Relaxed structures from a DFT study of these cases:
- tricarbonyl(trimethylenemethane)ruthenium adsorbed on a full inhibitor layer of CF3COOH (bound by CF3COOH → C2O2F3* + ½ H2; 6.3 per nm²) on bare Ru(0001)
- the reaction [C2F3O2]* + Ru(tmm)(CO)3 → [C2F3O2]Ru(tmm)(CO)2* + CO (Ru(tmm)(CO)3 = tricarbonyl(trimethylenemethane)ruthenium) at a full inhibitor layer of CF3COOH (bound by CF3COOH → C2O2F3* + ½ H2; 6.3 per nm²) on bare Ru(0001)
- the reaction Ru(tmm)(CO)3 → Ru(tmm)(CO)2* + CO* (Ru(tmm)(CO)3 = tricarbonyl(trimethylenemethane)ruthenium) at a full inhibitor layer of CF3COOH (bound by CF3COOH → C2O2F3* + ½ H2; 6.3 per nm²) on bare Ru(0001)
- the reaction Ru(tmm)(CO)3 → C7H5O3Ru* + H* (by C-H scission; Ru(tmm)(CO)3 = tricarbonyl(trimethylenemethane)ruthenium) at a full inhibitor layer of CF3COOH (bound by CF3COOH → C2O2F3* + ½ H2; 6.3 per nm²) on bare Ru(0001)
- tricarbonyl(trimethylenemethane)ruthenium adsorbed on a full inhibitor layer of CF3COOH (bound by CF3COOH → C2O2F3* + ½ H2; 6.3 per nm²), less one molecule per cell, on bare Ru(0001)
- the reaction Ru(tmm)(CO)3 → C7H5O3Ru* + H* (by C-H scission; Ru(tmm)(CO)3 = tricarbonyl(trimethylenemethane)ruthenium) at a full inhibitor layer of CF3COOH (bound by CF3COOH → C2O2F3* + ½ H2; 6.3 per nm²), less one molecule per cell, on bare Ru(0001)
- the reaction [C2F3O2]* + Ru(tmm)(CO)3 → [C2F3O2]Ru(tmm)(CO)2* + CO (Ru(tmm)(CO)3 = tricarbonyl(trimethylenemethane)ruthenium) at a full inhibitor layer of CF3COOH (bound by CF3COOH → C2O2F3* + ½ H2; 6.3 per nm²), less one molecule per cell, on bare Ru(0001)

They can include metastable forms and reference structures, such as a clean host or a free molecule. Learned potentials proposed many of the starting structures, and made any amorphous part.

A slab (C27F30H6O23Ru101), relaxed in r2SCAN+rVV10 with the first 50 atoms held:
187
Lattice="13.485 0 0 -6.7425 11.6784 0 0 0 30" pbc="T T F"
Ru 0 1.557 6
Ru 2.697 1.557 6
Ru 5.394 1.557 6
Ru 8.091 1.557 6
Ru 10.788 1.557 6
Ru -1.349 3.893 6
Ru 1.348 3.893 6
Ru 4.045 3.893 6
Ru 6.742 3.893 6
Ru 9.439 3.893 6
Ru -2.697 6.229 6
Ru 0 6.229 6
Ru 2.697 6.229 6
Ru 5.394 6.229 6
Ru 8.091 6.229 6
Ru -4.046 8.564 6
Ru -1.349 8.564 6
Ru 1.348 8.564 6
Ru 4.045 8.564 6
Ru 6.742 8.564 6
Ru -5.394 10.9 6
Ru -2.697 10.9 6
Ru 0 10.9 6
Ru 2.697 10.9 6
Ru 5.394 10.9 6
Ru 1.348 0.779 8.126
Ru 4.045 0.779 8.126
Ru 6.742 0.779 8.126
Ru 9.439 0.779 8.126
Ru 12.136 0.779 8.126
Ru 0 3.114 8.126
Ru 2.697 3.114 8.126
Ru 5.394 3.114 8.126
Ru 8.091 3.114 8.126
Ru 10.788 3.114 8.126
Ru -1.349 5.45 8.126
Ru 1.348 5.45 8.126
Ru 4.045 5.45 8.126
Ru 6.742 5.45 8.126
Ru 9.439 5.45 8.126
Ru -2.697 7.786 8.126
Ru 0 7.786 8.126
Ru 2.697 7.786 8.126
Ru 5.394 7.786 8.126
Ru 8.091 7.786 8.126
Ru -4.046 10.121 8.126
Ru -1.349 10.121 8.126
Ru 1.348 10.121 8.126
Ru 4.045 10.121 8.126
Ru 6.742 10.121 8.126
Ru 9.439 3.896 10.248
Ru 5.394 10.893 10.249
Ru 0.003 1.56 10.252
Ru 2.695 1.555 10.258
Ru 5.398 1.55 10.254
Ru 8.092 1.557 10.266
Ru 10.781 1.559 10.254
Ru -1.344 3.893 10.26
Ru 1.347 3.891 10.262
Ru 4.042 3.896 10.25
Ru 6.749 3.897 10.256
Ru -2.698 6.234 10.258
Ru 0 6.228 10.263
Ru 2.694 6.227 10.258
Ru 5.397 6.22 10.254
Ru 8.086 6.224 10.262
Ru -4.051 8.564 10.259
Ru -1.346 8.556 10.253
Ru 1.349 8.563 10.265
Ru 4.038 8.566 10.253
Ru 6.744 8.571 10.254
Ru -5.395 10.899 10.263
Ru -2.703 10.902 10.251
Ru 0.005 10.909 10.255
Ru 2.695 10.9 10.263
Ru 1.329 0.772 12.296
Ru 4.053 0.782 12.295
Ru 6.745 0.8 12.32
Ru 9.47 0.762 12.313
Ru 12.133 0.809 12.253
Ru -0.006 3.112 12.32
Ru 2.733 3.09 12.303
Ru 5.399 3.134 12.254
Ru 8.097 3.108 12.304
Ru 10.802 3.085 12.266
Ru 1.335 5.431 12.297
Ru 9.46 5.436 12.296
Ru -1.38 5.456 12.303
Ru 4.048 5.457 12.296
Ru 6.741 5.46 12.322
Ru -2.702 7.809 12.291
Ru 0.004 7.802 12.317
Ru 2.719 7.762 12.308
Ru 5.395 7.805 12.254
Ru 8.065 7.778 12.296
Ru -4.024 10.103 12.304
Ru -1.346 10.143 12.251
Ru 1.327 10.113 12.301
Ru 4.049 10.127 12.299
Ru 6.739 10.138 12.319
O 1.238 5.25 14.343
O 1.194 0.638 14.361
O 9.712 0.589 14.4
O 4.056 0.94 14.36
O 6.848 1.031 14.407
O 2.987 2.917 14.383
O 8.01 2.959 14.368
O 0.166 3.268 14.395
O 9.648 5.295 14.372
O -1.594 5.388 14.386
O 4.051 5.634 14.359
O 6.832 5.667 14.417
O 2.932 7.584 14.391
O 7.904 7.645 14.366
O -2.729 7.986 14.357
O 0.096 8.006 14.409
O -3.816 9.95 14.39
O 1.171 9.983 14.365
O 4.039 10.29 14.365
O 6.839 10.354 14.414
C 3.614 1.968 14.92
C 7.488 1.968 14.938
C 0.742 4.249 14.917
C -2.714 5.228 14.926
C 3.579 6.646 14.924
C 7.427 6.633 14.942
C -3.178 9.009 14.922
C 0.694 8.97 14.938
C -6.034 11.311 14.938
C 3.601 11.316 14.93
C 4.007 2.17 16.407
C 0.942 4.269 16.445
C -2.68 4.785 16.41
C 3.968 6.843 16.411
C -2.752 9.202 16.4
C 4.02 11.517 16.41
F 11.358 1.037 16.476
C 7.72 1.926 16.466
F 4.621 3.357 16.483
F -1.902 3.695 16.477
C 7.658 6.633 16.473
F 4.572 8.035 16.491
C 0.934 8.951 16.467
F -2.135 10.386 16.466
C -5.783 11.294 16.465
F 9.019 2.1 16.691
F 2.239 4.483 16.693
F 8.966 6.862 16.687
F -1.893 8.251 16.749
F 2.236 9.172 16.677
F -4.48 11.516 16.668
F 4.853 1.228 16.797
F 4.825 5.905 16.794
F 4.892 10.586 16.774
F 9.607 4.456 16.855
F 7.346 0.767 16.986
F 0.575 3.132 17.013
F 0.264 5.271 16.997
F 7.322 5.489 17.034
F 0.598 7.793 17.004
F 7.374 10.135 17.006
F 0.293 0.589 17.08
F 7.068 2.91 17.083
F 6.992 7.621 17.062
F 0.266 9.925 17.08
F 2.977 2.171 17.241
F -2.181 5.726 17.203
F 2.943 6.831 17.249
F -3.75 9.192 17.27
F 3.012 11.488 17.269
C 11.204 2.075 19.428
H 9.373 3.242 19.44
H -1.833 4.2 19.48
H 9.14 1.426 19.589
C 9.807 2.276 19.665
H -0.377 3.092 19.65
C -1.452 3.209 19.698
H 12.792 0.655 19.844
H 4.354 11.621 19.82
C 11.723 0.824 19.887
Ru 11.094 2.258 21.496
C 10.405 3.861 22.275
C 10.035 1.032 22.514
C -0.807 2.143 22.565
O 9.979 4.836 22.694
O 9.393 0.277 23.083
O 0.161 2.073 23.168

A slab (C27F30H6O23Ru101), relaxed in r2SCAN+rVV10 with the first 50 atoms held:
187
Lattice="13.485 0 0 -6.7425 11.6784 0 0 0 30" pbc="T T F"
Ru 0 1.557 6
Ru 2.697 1.557 6
Ru 5.394 1.557 6
Ru 8.091 1.557 6
Ru 10.788 1.557 6
Ru -1.349 3.893 6
Ru 1.348 3.893 6
Ru 4.045 3.893 6
Ru 6.742 3.893 6
Ru 9.439 3.893 6
Ru -2.697 6.229 6
Ru 0 6.229 6
Ru 2.697 6.229 6
Ru 5.394 6.229 6
Ru 8.091 6.229 6
Ru -4.046 8.564 6
Ru -1.349 8.564 6
Ru 1.348 8.564 6
Ru 4.045 8.564 6
Ru 6.742 8.564 6
Ru -5.394 10.9 6
Ru -2.697 10.9 6
Ru 0 10.9 6
Ru 2.697 10.9 6
Ru 5.394 10.9 6
Ru 1.348 0.779 8.126
Ru 4.045 0.779 8.126
Ru 6.742 0.779 8.126
Ru 9.439 0.779 8.126
Ru 12.136 0.779 8.126
Ru 0 3.114 8.126
Ru 2.697 3.114 8.126
Ru 5.394 3.114 8.126
Ru 8.091 3.114 8.126
Ru 10.788 3.114 8.126
Ru -1.349 5.45 8.126
Ru 1.348 5.45 8.126
Ru 4.045 5.45 8.126
Ru 6.742 5.45 8.126
Ru 9.439 5.45 8.126
Ru -2.697 7.786 8.126
Ru 0 7.786 8.126
Ru 2.697 7.786 8.126
Ru 5.394 7.786 8.126
Ru 8.091 7.786 8.126
Ru -4.046 10.121 8.126
Ru -1.349 10.121 8.126
Ru 1.348 10.121 8.126
Ru 4.045 10.121 8.126
Ru 6.742 10.121 8.126
Ru 9.44 3.895 10.248
Ru 5.395 10.893 10.249
Ru 0.003 1.56 10.252
Ru 2.695 1.555 10.257
Ru 5.398 1.551 10.255
Ru 8.093 1.557 10.265
Ru 10.782 1.56 10.255
Ru -1.344 3.893 10.26
Ru 1.347 3.891 10.262
Ru 4.042 3.896 10.25
Ru 6.749 3.898 10.256
Ru -2.698 6.234 10.257
Ru 0 6.229 10.262
Ru 2.695 6.227 10.258
Ru 5.397 6.22 10.254
Ru 8.086 6.225 10.261
Ru -4.051 8.564 10.258
Ru -1.345 8.557 10.253
Ru 1.349 8.563 10.264
Ru 4.038 8.565 10.253
Ru 6.744 8.571 10.254
Ru -5.395 10.899 10.262
Ru -2.702 10.902 10.251
Ru 0.005 10.909 10.255
Ru 2.695 10.9 10.261
Ru 1.33 0.772 12.295
Ru 4.053 0.782 12.295
Ru 6.746 0.801 12.32
Ru 9.47 0.761 12.311
Ru 12.133 0.809 12.254
Ru -0.007 3.111 12.32
Ru 2.732 3.091 12.302
Ru 5.399 3.135 12.255
Ru 8.098 3.109 12.303
Ru 10.802 3.085 12.268
Ru 1.334 5.431 12.298
Ru 9.459 5.437 12.295
Ru -1.38 5.456 12.302
Ru 4.048 5.457 12.296
Ru 6.741 5.46 12.322
Ru -2.702 7.809 12.29
Ru 0.004 7.802 12.317
Ru 2.719 7.762 12.307
Ru 5.395 7.805 12.254
Ru 8.065 7.779 12.295
Ru -4.023 10.104 12.303
Ru -1.345 10.143 12.253
Ru 1.327 10.114 12.299
Ru 4.049 10.127 12.298
Ru 6.739 10.139 12.318
O 1.236 5.248 14.344
O 1.197 0.638 14.359
O 9.711 0.589 14.398
O 4.059 0.944 14.361
O 6.85 1.034 14.408
O 2.987 2.919 14.383
O 8.016 2.96 14.367
O 0.164 3.266 14.399
O 9.647 5.298 14.369
O -1.596 5.387 14.384
O 4.049 5.635 14.359
O 6.832 5.668 14.418
O 2.931 7.585 14.39
O 7.902 7.647 14.365
O -2.729 7.986 14.356
O 0.098 8.009 14.411
O -3.814 9.951 14.389
O 1.171 9.986 14.364
O 4.039 10.29 14.363
O 6.841 10.354 14.413
C 3.615 1.971 14.92
C 7.493 1.97 14.938
C 0.739 4.248 14.92
C -2.716 5.23 14.924
C 3.578 6.648 14.923
C 7.426 6.635 14.942
C -3.175 9.01 14.921
C 0.695 8.973 14.939
C -6.03 11.31 14.936
C 3.602 11.317 14.927
C 4.002 2.174 16.408
C 0.935 4.276 16.449
C -2.684 4.794 16.41
C 3.968 6.847 16.41
C -2.743 9.206 16.397
C 4.029 11.523 16.403
F 11.368 1.043 16.458
C 7.723 1.93 16.467
F 4.613 3.361 16.489
F -1.903 3.705 16.482
C 7.656 6.638 16.473
F 4.571 8.04 16.487
C 0.939 8.959 16.468
F -2.127 10.391 16.458
C -5.774 11.292 16.461
F 9.02 2.106 16.698
F 2.232 4.487 16.699
F 8.962 6.871 16.688
F -1.881 8.257 16.743
F 2.241 9.182 16.674
F -4.471 11.514 16.661
F 4.847 1.232 16.803
F 4.825 5.91 16.793
F 4.904 10.593 16.765
F 9.602 4.465 16.852
F 7.348 0.772 16.988
F 0.561 3.147 17.028
F 0.26 5.286 16.99
F 7.322 5.495 17.037
F 0.606 7.801 17.008
F 7.383 10.134 17.004
F 0.303 0.588 17.077
F 7.064 2.914 17.079
F 6.987 7.625 17.06
F 0.271 9.932 17.079
F 2.966 2.172 17.236
F -2.187 5.742 17.193
F 2.944 6.836 17.248
F -3.737 9.195 17.272
F 3.029 11.499 17.272
H -0.581 1.818 19.411
C 10.846 2.507 19.415
H 11.639 0.486 19.467
C 11.877 1.534 19.605
H -1.264 4.18 19.582
H 9.245 1.069 19.696
C 9.541 2.102 19.834
H 8.74 2.832 19.82
C 11.208 3.844 19.772
H 10.444 4.612 19.761
Ru 11.027 2.412 21.484
C -0.794 2.835 22.327
C 10.717 0.762 22.402
C 9.92 3.505 22.598
O 0.219 3.096 22.79
O 3.781 11.434 22.909
O 9.237 4.175 23.224

A slab (C27F30H6O23Ru101), relaxed in r2SCAN+rVV10 with the first 50 atoms held:
187
Lattice="13.485 0 0 -6.7425 11.6784 0 0 0 30" pbc="T T F"
Ru 0 1.557 6
Ru 2.697 1.557 6
Ru 5.394 1.557 6
Ru 8.091 1.557 6
Ru 10.788 1.557 6
Ru -1.349 3.893 6
Ru 1.348 3.893 6
Ru 4.045 3.893 6
Ru 6.742 3.893 6
Ru 9.439 3.893 6
Ru -2.697 6.229 6
Ru 0 6.229 6
Ru 2.697 6.229 6
Ru 5.394 6.229 6
Ru 8.091 6.229 6
Ru -4.046 8.564 6
Ru -1.349 8.564 6
Ru 1.348 8.564 6
Ru 4.045 8.564 6
Ru 6.742 8.564 6
Ru -5.394 10.9 6
Ru -2.697 10.9 6
Ru 0 10.9 6
Ru 2.697 10.9 6
Ru 5.394 10.9 6
Ru 1.348 0.779 8.126
Ru 4.045 0.779 8.126
Ru 6.742 0.779 8.126
Ru 9.439 0.779 8.126
Ru 12.136 0.779 8.126
Ru 0 3.114 8.126
Ru 2.697 3.114 8.126
Ru 5.394 3.114 8.126
Ru 8.091 3.114 8.126
Ru 10.788 3.114 8.126
Ru -1.349 5.45 8.126
Ru 1.348 5.45 8.126
Ru 4.045 5.45 8.126
Ru 6.742 5.45 8.126
Ru 9.439 5.45 8.126
Ru -2.697 7.786 8.126
Ru 0 7.786 8.126
Ru 2.697 7.786 8.126
Ru 5.394 7.786 8.126
Ru 8.091 7.786 8.126
Ru -4.046 10.121 8.126
Ru -1.349 10.121 8.126
Ru 1.348 10.121 8.126
Ru 4.045 10.121 8.126
Ru 6.742 10.121 8.126
Ru 10.784 1.563 10.25
Ru 4.043 3.893 10.246
Ru 9.436 3.895 10.247
Ru 0.003 1.558 10.257
Ru 2.698 1.555 10.255
Ru 5.401 1.551 10.253
Ru 8.09 1.556 10.267
Ru -1.342 3.894 10.255
Ru 1.346 3.889 10.263
Ru 6.752 3.896 10.257
Ru -2.697 6.234 10.254
Ru -0.001 6.229 10.262
Ru 2.694 6.229 10.257
Ru 5.394 6.223 10.253
Ru 8.083 6.226 10.257
Ru -4.049 8.564 10.258
Ru -1.344 8.556 10.253
Ru 1.352 8.563 10.264
Ru 4.035 8.578 10.27
Ru 6.742 8.569 10.252
Ru -5.392 10.898 10.26
Ru -2.698 10.901 10.25
Ru 0.006 10.906 10.254
Ru 2.707 10.896 10.267
Ru 5.389 10.889 10.269
Ru 1.345 0.767 12.29
Ru 4.06 0.784 12.295
Ru 6.75 0.791 12.315
Ru 9.458 0.788 12.276
Ru 12.118 0.799 12.264
Ru 0 3.112 12.317
Ru 2.732 3.089 12.3
Ru 5.399 3.131 12.253
Ru 8.094 3.1 12.318
Ru 10.789 3.102 12.252
Ru 1.327 5.426 12.295
Ru 4.044 5.447 12.284
Ru 9.448 5.44 12.28
Ru -1.388 5.455 12.307
Ru 6.732 5.463 12.316
Ru -2.701 7.806 12.292
Ru 0.003 7.807 12.317
Ru 2.71 7.751 12.313
Ru 5.391 7.799 12.258
Ru 8.064 7.777 12.295
Ru -4.015 10.103 12.302
Ru -1.341 10.14 12.253
Ru 1.345 10.115 12.295
Ru 6.756 10.128 12.306
Ru 4.059 10.123 12.368
O 1.195 5.24 14.337
O 9.584 5.311 14.341
O 4.011 5.564 14.34
O 1.268 0.597 14.355
O 4.058 0.945 14.37
O 6.851 0.973 14.404
O 2.954 2.907 14.381
O 7.939 2.943 14.414
O 0.137 3.254 14.411
O -1.658 5.359 14.401
O 6.779 5.686 14.408
O 2.86 7.5 14.392
O 7.898 7.639 14.377
O -2.745 7.966 14.362
O 0.073 8.063 14.411
O -3.805 9.946 14.391
O 1.238 9.994 14.35
O 6.89 10.323 14.384
O 4.156 9.954 14.475
F 11.953 0.967 14.57
F 9.768 0.84 14.668
C 3.533 1.935 14.928
C 0.67 4.261 14.926
C -2.791 5.194 14.911
C 3.488 6.546 14.913
C 7.377 6.645 14.943
C -3.232 8.968 14.931
C 0.681 9.026 14.929
C -6.009 11.291 14.917
C 7.389 1.958 14.965
C 10.91 0.49 15.348
C 4.249 10.645 15.536
F -1.991 3.57 16.35
C 10.656 4.614 16.35
C 3.807 6.692 16.409
F 10.952 1.159 16.452
C 7.424 1.931 16.517
C 3.696 2.046 16.459
C 0.742 4.411 16.462
C 7.556 6.635 16.478
F 4.709 7.684 16.479
C -3.02 9.066 16.459
C 0.764 9.123 16.465
C -5.983 11.344 16.455
F 9.448 4.151 16.645
F 4.516 3.082 16.694
F 8.87 6.599 16.744
F -2.427 10.225 16.718
O 4.396 10.259 16.69
F 2.013 4.654 16.8
F 0.027 5.474 16.832
F 2.018 9.406 16.816
F 0.036 0.718 16.866
F 8.664 1.645 16.935
F 4.356 5.605 16.926
F -2.247 8.074 16.889
F 0.004 10.135 16.887
F -4.739 11.507 16.889
F 4.22 0.964 16.994
F 6.622 1 16.996
F 7.085 3.11 17.02
F 6.979 5.595 17.049
F 7.082 7.749 17.028
F 7.005 10.248 16.991
F 2.535 2.28 17.057
F 0.321 3.353 17.128
F 2.754 7.031 17.138
F 0.377 8.013 17.069
F -4.168 9.033 17.128
F -2.451 5.461 17.293
H 4.283 7.806 18.952
H 6.492 8.897 19.012
Ru 4.233 10.682 18.957
C 2.431 11.231 19.03
C 11.636 0.765 19.082
O 12.014 1.826 19.307
O 1.356 11.546 19.288
C 3.923 8.531 19.669
C 6.095 9.607 19.724
C -1.206 9.229 19.761
O -0.173 8.845 19.995
H 2.942 8.356 20.093
H 6.806 10.27 20.199
C 4.871 9.312 20.381
C 4.298 10.43 21.086
H 3.323 10.309 21.543
H 4.963 11.12 21.59

A slab (C26F30H6O22Ru101), relaxed in r2SCAN+rVV10 with the first 50 atoms held:
185
Lattice="13.485 0 0 -6.7425 11.6784 0 0 0 30" pbc="T T F"
Ru 0 1.557 6
Ru 2.697 1.557 6
Ru 5.394 1.557 6
Ru 8.091 1.557 6
Ru 10.788 1.557 6
Ru -1.349 3.893 6
Ru 1.348 3.893 6
Ru 4.045 3.893 6
Ru 6.742 3.893 6
Ru 9.439 3.893 6
Ru -2.697 6.229 6
Ru 0 6.229 6
Ru 2.697 6.229 6
Ru 5.394 6.229 6
Ru 8.091 6.229 6
Ru -4.046 8.564 6
Ru -1.349 8.564 6
Ru 1.348 8.564 6
Ru 4.045 8.564 6
Ru 6.742 8.564 6
Ru -5.394 10.9 6
Ru -2.697 10.9 6
Ru 0 10.9 6
Ru 2.697 10.9 6
Ru 5.394 10.9 6
Ru 1.348 0.779 8.126
Ru 4.045 0.779 8.126
Ru 6.742 0.779 8.126
Ru 9.439 0.779 8.126
Ru 12.136 0.779 8.126
Ru 0 3.114 8.126
Ru 2.697 3.114 8.126
Ru 5.394 3.114 8.126
Ru 8.091 3.114 8.126
Ru 10.788 3.114 8.126
Ru -1.349 5.45 8.126
Ru 1.348 5.45 8.126
Ru 4.045 5.45 8.126
Ru 6.742 5.45 8.126
Ru 9.439 5.45 8.126
Ru -2.697 7.786 8.126
Ru 0 7.786 8.126
Ru 2.697 7.786 8.126
Ru 5.394 7.786 8.126
Ru 8.091 7.786 8.126
Ru -4.046 10.121 8.126
Ru -1.349 10.121 8.126
Ru 1.348 10.121 8.126
Ru 4.045 10.121 8.126
Ru 6.742 10.121 8.126
Ru 10.784 1.563 10.25
Ru 4.043 3.893 10.247
Ru 9.436 3.895 10.247
Ru 0.003 1.558 10.257
Ru 2.698 1.555 10.255
Ru 5.401 1.551 10.253
Ru 8.09 1.556 10.267
Ru -1.342 3.894 10.255
Ru 1.346 3.889 10.263
Ru 6.752 3.896 10.257
Ru -2.697 6.234 10.254
Ru -0.001 6.229 10.262
Ru 2.694 6.228 10.257
Ru 5.394 6.223 10.253
Ru 8.083 6.226 10.256
Ru -4.049 8.564 10.258
Ru -1.344 8.556 10.254
Ru 1.352 8.563 10.264
Ru 4.035 8.578 10.27
Ru 6.742 8.569 10.252
Ru -5.392 10.898 10.261
Ru -2.698 10.901 10.25
Ru 0.006 10.906 10.253
Ru 2.707 10.896 10.267
Ru 5.389 10.89 10.269
Ru 1.345 0.767 12.29
Ru 4.06 0.785 12.295
Ru 6.75 0.791 12.315
Ru 9.457 0.788 12.276
Ru 12.117 0.799 12.264
Ru -0.001 3.112 12.318
Ru 2.732 3.09 12.3
Ru 5.4 3.131 12.253
Ru 8.094 3.1 12.318
Ru 10.789 3.102 12.252
Ru 1.327 5.425 12.295
Ru 4.044 5.448 12.285
Ru 9.448 5.441 12.279
Ru -1.388 5.455 12.306
Ru 6.732 5.463 12.315
Ru -2.7 7.806 12.292
Ru 0.003 7.806 12.317
Ru 2.71 7.751 12.312
Ru 5.391 7.8 12.258
Ru 8.064 7.777 12.296
Ru -4.015 10.104 12.302
Ru -1.34 10.14 12.253
Ru 1.345 10.114 12.295
Ru 6.756 10.128 12.306
Ru 4.059 10.123 12.367
O 1.194 5.239 14.337
O 9.582 5.314 14.341
O 4.01 5.568 14.343
O 1.238 9.99 14.349
O 1.267 0.598 14.357
O 4.058 0.946 14.37
O 6.85 0.972 14.403
O 2.954 2.909 14.38
O 7.934 2.944 14.413
O 0.136 3.253 14.412
O -1.661 5.359 14.401
O 6.776 5.683 14.405
O 2.856 7.502 14.389
O 7.898 7.636 14.379
O -2.743 7.968 14.364
O 0.072 8.06 14.412
O -3.803 9.949 14.392
O 6.889 10.323 14.383
O 4.154 9.954 14.474
F 11.946 0.966 14.573
F 9.761 0.841 14.665
C 3.532 1.936 14.927
C 0.667 4.262 14.926
C -2.793 5.194 14.91
C 3.482 6.549 14.913
C 7.373 6.642 14.942
C -3.233 8.969 14.932
C 0.677 9.025 14.929
C -6.013 11.292 14.918
C 7.385 1.959 14.964
C 10.902 0.49 15.348
C 4.24 10.645 15.537
F -1.993 3.563 16.34
C 10.652 4.606 16.346
C 3.786 6.696 16.412
F 10.94 1.158 16.453
C 7.413 1.936 16.517
C 3.684 2.042 16.46
C 0.737 4.415 16.462
C 7.538 6.629 16.479
F 4.687 7.688 16.491
C -3.044 9.055 16.463
C 0.742 9.139 16.465
C -5.996 11.345 16.455
F 9.444 4.141 16.637
F 4.503 3.077 16.707
F -2.453 10.209 16.75
O 4.379 10.259 16.692
F 2.008 4.651 16.803
F 0.026 5.483 16.827
F 8.848 6.582 16.76
F 1.994 9.42 16.826
F 0.025 0.723 16.862
F 8.649 1.637 16.94
F 4.33 5.61 16.937
F -2.285 8.058 16.901
F -0.017 10.162 16.858
F -4.755 11.501 16.9
F 4.202 0.957 16.994
F 6.6 1.016 16.995
F 2.518 2.274 17.048
F 7.084 3.119 17.014
F 6.947 5.593 17.042
F 7.064 7.745 17.024
F 6.982 10.251 16.988
F 0.309 3.361 17.132
F 2.724 7.036 17.127
F 0.342 8.042 17.082
F -4.206 9.022 17.11
F -2.456 5.449 17.294
H 4.271 7.803 18.959
H 6.484 8.891 19.003
Ru 4.228 10.678 18.959
C 2.419 11.21 19.034
C 11.629 0.762 19.083
O 12.006 1.823 19.307
O 1.339 11.505 19.289
C 3.918 8.53 19.677
C 6.092 9.604 19.716
H 2.941 8.357 20.11
H 6.807 10.266 20.187
C 4.873 9.311 20.382
C 4.305 10.43 21.089
H 3.333 10.312 21.553
H 4.975 11.121 21.587
